Crystal record: BTiN2Cl (I-4m2)

This crystal was built from BZrN2Cl (I-4m2; itself a randomly generated crystal) by replacing Zr by Ti.

PBEsol: plane-wave DFT (VASP), gave the structure
G0W0@PBE: many-body GW (VASP), at the PBEsol geometry
PET-MAD-S 1.6: machine-learned potential, relaxed for itself

Computing times, on virtual CPUs of a shared Intel Xeon server
Method | k-points | One run
PBEsol (VASP) | 7×7×7 | not given
r2SCAN (GPAW) | 7×7×7 | 3.5 min on 2 CPUs
HSEsol (VASP) | 4×4×4 | not given
G0W0@PBE (VASP) | 3×3×3 | not given
PET-MAD-S 1.6 | n/a | under 1 s on 1 CPU
One run is the wall time to compute the 5-atom cell from scratch, at fixed geometry with those k-points, plus any analysis of its bands, orbitals and charges, which differs between methods.

A machine-learned potential finds that this structure, once disturbed, distorts and gains at least 15 meV per atom. The G0W0@PBE k-mesh misses a band edge, which was reached by a step of 0.31 eV along the PBEsol bands. A static permittivity above about 25 can be sensitive to the pseudopotential for Ti. Programs then differ by 10 to 40%, and two that agree can share an error.

Property | Method and value
Band gap (eV) | PBEsol gives 1.30, G0W0@PBE gives 2.35
Formation energy (eV/atom) | PBEsol gives −0.931, PET-MAD-S 1.6 gives −1.035
Volume per atom (Å³) | PBEsol gives 11.82, PET-MAD-S 1.6 gives 12.12
Mean static permittivity | PBEsol gives 38.6
Bulk modulus (GPa) | PBEsol gives 149
Harmonic-mean electron mass (m_e) | PBEsol gives 1.518

In PBEsol the gap is indirect; the valence edge is mainly N p and Cl p; the conduction edge is mainly Ti d.

At 0 K, PBEsol finds no imaginary vibration at the zone centre, though PET-MAD-S 1.6 finds it unstable against strain.

The crystal is tetragonal (I-4m2). Its primitive cell in POSCAR format:
BTiN2Cl
1.0
0 -3.7133 0
-3.7133 0 0
1.8566 1.8566 -4.285
B N Cl Ti
1 2 1 1
Direct
0.5 0.5 0
0.6588 0.6588 0.3177
0.3412 0.3412 0.6823
0 0 0
0.25 0.75 0.5

Ti has 4 Cl at 2.84 and 4 N at 2.01 Å; B has 4 Cl at 2.63 and 2 N at 1.36 Å.